Relaxed structures: Pnnm CaCl2(010) on P-3m1 BaMg2Bi2(0001)

4 cells of CaCl2(010) on 5 of BaMg2Bi2(0001), with [001] along [1-100]; the film is strained by +1.6% and −2.1% in the plane and +0.4% along its normal. The learned potential PET-MAD placed the film on the substrate, for up to three pairs of terminations. DFT then relaxed up to 6 Å on each side of the interface, with the rest of the substrate held and the rest of the film rigid, and the same atoms of each slab alone.

The interface (15 Ba, 30 Bi, 24 Ca, 48 Cl and 30 Mg atoms), relaxed in r2SCAN+rVV10:
147
Lattice="0 8.4186 0 -12.1512 -4.2093 0 0 0 56" pbc="T T F"
Mg -9.724 -2.804 6.64
Mg -7.294 1.406 6.64
Mg -2.433 1.406 6.64
Mg -4.864 5.615 6.64
Mg -0.003 5.615 6.64
Bi -7.291 -1.402 7.192
Bi -9.722 2.807 7.192
Bi -4.861 2.807 7.192
Bi -0.001 2.807 7.192
Bi -2.431 7.017 7.192
Ba -12.149 -4.205 9.492
Ba -9.718 0.004 9.492
Ba -4.858 0.004 9.492
Ba -7.288 4.213 9.492
Ba -2.428 4.213 9.492
Bi -9.721 -2.806 11.695
Bi -7.291 1.403 11.695
Bi -2.43 1.403 11.695
Bi -4.861 5.612 11.695
Bi 0 5.612 11.695
Mg -7.291 -1.403 12.627
Mg -9.721 2.806 12.627
Mg -4.861 2.806 12.627
Mg 0 2.806 12.627
Mg -2.43 7.016 12.627
Mg -9.721 -2.806 14.642
Mg -7.291 1.403 14.642
Mg -2.43 1.403 14.642
Mg -4.861 5.612 14.642
Mg 0 5.612 14.642
Bi -7.291 -1.403 15.574
Bi -9.721 2.806 15.574
Bi -4.861 2.806 15.574
Bi 0 2.806 15.574
Bi -2.43 7.016 15.574
Ba -9.721 0 17.759
Ba -4.861 0 17.759
Ba 0 0 17.759
Ba -7.291 4.209 17.759
Ba -2.43 4.209 17.759
Bi -9.721 -2.806 19.944
Bi -7.291 1.403 19.944
Bi -2.43 1.403 19.944
Bi -4.861 5.612 19.944
Bi 0 5.612 19.944
Mg -7.291 -1.403 20.875
Mg -9.721 2.806 20.875
Mg -4.861 2.806 20.875
Mg 0 2.806 20.875
Mg -2.43 7.016 20.875
Mg -9.721 -2.806 22.89
Mg -7.291 1.403 22.89
Mg -2.43 1.403 22.89
Mg -4.861 5.612 22.89
Mg 0 5.612 22.89
Bi -7.291 -1.403 23.822
Bi -9.721 2.806 23.822
Bi -4.861 2.806 23.822
Bi 0 2.806 23.822
Bi -2.43 7.016 23.822
Ba -9.689 -0.075 25.963
Ba -0.015 0.072 26.001
Ba -2.463 4.169 25.97
Ba -4.854 0.015 26.054
Ba -7.269 4.227 26.051
Bi -12.136 1.368 27.836
Bi -7.422 1.38 28.266
Bi -4.694 5.613 28.262
Bi -2.584 1.489 28.463
Bi -9.689 -2.787 28.624
Mg -9.876 2.785 28.757
Mg -7.108 -1.406 28.949
Mg -2.23 7.061 28.864
Mg -0.053 2.943 29.035
Mg -5.137 2.922 29.198
Cl -0.941 7.218 31.039
Cl -6.633 -1.18 31.314
Cl -6.476 3.369 31.325
Cl -0.572 3.371 31.369
Ca -8 1.108 31.796
Ca -2.113 1.114 31.804
Ca -8.403 5.284 31.956
Ca -2.362 5.284 32.206
Cl -9.783 3.04 32.725
Cl -9.641 -0.892 32.944
Cl -3.665 -0.893 33.002
Cl -3.589 3.055 33.045
Cl -0.53 1.043 34.049
Cl -6.753 1.097 34.193
Cl -6.806 5.285 34.244
Cl -0.704 5.325 34.293
Ca -11.332 -1.019 35.118
Ca -11.298 3.18 35.14
Ca -5.302 -1.018 35.166
Ca -5.298 3.188 35.172
Cl -9.946 -3.126 36.219
Cl -9.946 1.083 36.219
Cl -3.871 1.083 36.219
Cl -3.871 5.293 36.219
Cl -6.909 -1.023 37.315
Cl -6.909 3.186 37.315
Cl -0.833 3.186 37.315
Cl -0.833 7.395 37.315
Ca -8.304 1.083 38.391
Ca -2.228 1.083 38.391
Ca -8.304 5.292 38.391
Ca -2.228 5.292 38.391
Cl -9.705 -1.021 39.463
Cl -3.629 -1.021 39.463
Cl -9.705 3.188 39.463
Cl -3.629 3.188 39.463
Cl -6.668 1.085 40.571
Cl -0.593 1.085 40.571
Cl -6.668 5.295 40.571
Cl -0.593 5.295 40.571
Ca -11.342 -1.02 41.643
Ca -5.267 -1.02 41.643
Ca -11.342 3.19 41.643
Ca -5.267 3.19 41.643
Cl -9.946 -3.126 42.719
Cl -9.946 1.083 42.719
Cl -3.871 1.083 42.719
Cl -3.871 5.293 42.719
Cl -6.909 -1.023 43.815
Cl -6.909 3.186 43.815
Cl -0.833 3.186 43.815
Cl -0.833 7.395 43.815
Ca -8.303 1.082 44.884
Ca -2.227 1.082 44.884
Ca -8.303 5.291 44.884
Ca -2.227 5.291 44.884
Cl -9.771 -1.023 45.878
Cl -3.695 -1.023 45.878
Cl -9.771 3.186 45.878
Cl -3.695 3.186 45.878
Cl -6.791 1.077 47.137
Cl -0.716 1.077 47.137
Cl -6.791 5.286 47.137
Cl -0.716 5.286 47.137
Ca -11.289 -1.028 48.102
Ca -5.213 -1.028 48.102
Ca -11.289 3.181 48.102
Ca -5.213 3.181 48.102
Cl -10.259 -3.134 49.374
Cl -10.259 1.076 49.374
Cl -4.183 1.076 49.374
Cl -4.183 5.285 49.374

The strained slab of Pnnm CaCl2(010) alone (24 Ca and 48 Cl atoms), relaxed in r2SCAN+rVV10:
72
Lattice="0 8.4186 0 -12.1512 -4.2093 0 0 0 32" pbc="T T F"
Cl -7.198 3.182 6.649
Cl -7.188 -1.028 6.656
Cl -1.115 3.184 6.653
Cl -1.118 7.393 6.65
Ca -8.233 1.078 7.913
Ca -2.156 1.08 7.912
Ca -8.234 5.287 7.913
Ca -2.157 5.288 7.912
Cl -9.818 -1.028 8.865
Cl -3.736 -1.029 8.87
Cl -9.818 3.182 8.867
Cl -3.743 3.183 8.864
Cl -6.72 1.082 10.138
Cl -0.644 1.083 10.139
Cl -6.72 5.291 10.138
Cl -0.646 5.291 10.14
Ca -11.323 -1.022 11.127
Ca -5.249 -1.022 11.127
Ca -11.324 3.187 11.127
Ca -5.247 3.188 11.127
Cl -9.93 -3.127 12.196
Cl -9.93 1.082 12.196
Cl -3.854 1.082 12.196
Cl -3.854 5.291 12.196
Cl -6.892 -1.025 13.292
Cl -6.892 3.184 13.292
Cl -0.817 3.184 13.292
Cl -0.817 7.394 13.292
Ca -8.287 1.081 14.368
Ca -2.212 1.081 14.368
Ca -8.287 5.291 14.368
Ca -2.212 5.291 14.368
Cl -9.689 -1.023 15.441
Cl -3.613 -1.023 15.441
Cl -9.689 3.187 15.441
Cl -3.613 3.187 15.441
Cl -6.652 1.084 16.549
Cl -0.576 1.084 16.549
Cl -6.652 5.293 16.549
Cl -0.576 5.293 16.549
Ca -11.326 -1.021 17.62
Ca -5.25 -1.021 17.62
Ca -11.326 3.188 17.62
Ca -5.25 3.188 17.62
Cl -9.93 -3.127 18.696
Cl -9.93 1.082 18.696
Cl -3.854 1.082 18.696
Cl -3.854 5.291 18.696
Cl -6.892 -1.025 19.793
Cl -6.892 3.184 19.793
Cl -0.817 3.184 19.793
Cl -0.817 7.394 19.793
Ca -8.286 1.081 20.861
Ca -2.211 1.081 20.861
Ca -8.286 5.29 20.861
Ca -2.211 5.29 20.861
Cl -9.754 -1.024 21.856
Cl -3.679 -1.024 21.856
Cl -9.754 3.185 21.856
Cl -3.679 3.185 21.856
Cl -6.775 1.075 23.114
Cl -0.699 1.075 23.114
Cl -6.775 5.285 23.114
Cl -0.699 5.285 23.114
Ca -11.272 -1.03 24.079
Ca -5.196 -1.03 24.079
Ca -11.272 3.18 24.079
Ca -5.196 3.18 24.079
Cl -10.242 -3.135 25.351
Cl -10.242 1.074 25.351
Cl -4.167 1.074 25.351
Cl -4.167 5.284 25.351
